Relaxed structures: F-43m GaSb(110) on P42/mnm SnO2(110)

3 cells of GaSb(110) on 4 of SnO2(110), with [001] along [001]; the film is strained by +4.9% and +3.7% in the plane and −2.1% along its normal. The learned potential PET-MAD placed the film on the substrate, for up to three pairs of terminations. DFT then relaxed up to 6 Å on each side of the interface, with the rest of the substrate held and the rest of the film rigid, and the same atoms of each slab alone.

The strained slab of F-43m GaSb(110) alone (33 Ga and 33 Sb atoms), relaxed in r2SCAN+rVV10:
66
Lattice="6.4097 0 0 0 13.4405 0 0 0 34.56" pbc="T T F"
Sb 5.749 2.237 6.536
Sb 5.749 6.716 6.536
Sb 5.748 11.197 6.537
Ga 4.488 4.477 7.275
Ga 4.487 8.956 7.276
Ga 4.488 13.437 7.276
Ga 0.812 2.236 8.772
Sb 2.358 4.476 8.829
Ga 0.812 6.716 8.772
Sb 2.358 8.956 8.83
Ga 0.812 11.197 8.773
Sb 2.358 13.436 8.83
Sb 5.621 2.234 10.93
Ga 4.054 4.474 10.94
Sb 5.621 6.713 10.93
Ga 4.054 8.954 10.94
Sb 5.621 11.194 10.931
Ga 4.054 13.435 10.94
Ga 0.846 2.229 13.052
Sb 2.405 4.469 13.052
Ga 0.846 6.71 13.052
Sb 2.405 8.949 13.052
Ga 0.846 11.19 13.052
Sb 2.405 13.43 13.052
Sb 5.61 2.229 15.166
Ga 4.051 4.47 15.166
Sb 5.61 6.709 15.166
Ga 4.051 8.95 15.166
Sb 5.61 11.189 15.166
Ga 4.051 13.43 15.166
Ga 0.846 2.229 17.28
Sb 2.405 4.469 17.28
Ga 0.846 6.71 17.28
Sb 2.405 8.949 17.28
Ga 0.846 11.19 17.28
Sb 2.405 13.43 17.28
Sb 5.61 2.229 19.394
Ga 4.051 4.47 19.394
Sb 5.61 6.709 19.394
Ga 4.051 8.95 19.394
Sb 5.61 11.189 19.394
Ga 4.051 13.43 19.394
Ga 0.846 2.229 21.508
Sb 2.405 4.469 21.509
Ga 0.846 6.71 21.508
Sb 2.405 8.949 21.509
Ga 0.846 11.19 21.508
Sb 2.405 13.43 21.509
Sb 5.626 2.236 23.629
Ga 4.057 4.477 23.626
Sb 5.626 6.717 23.629
Ga 4.057 8.957 23.626
Sb 5.626 11.197 23.629
Ga 4.057 13.437 23.626
Sb 2.367 0.002 25.727
Sb 2.367 4.482 25.727
Sb 2.367 8.962 25.727
Ga 0.823 2.242 25.801
Ga 0.823 6.722 25.801
Ga 0.823 11.202 25.801
Ga 4.492 -0.001 27.292
Ga 4.492 4.479 27.292
Ga 4.492 8.959 27.292
Sb 5.76 2.24 28.034
Sb 5.76 6.72 28.034
Sb 5.76 11.2 28.034
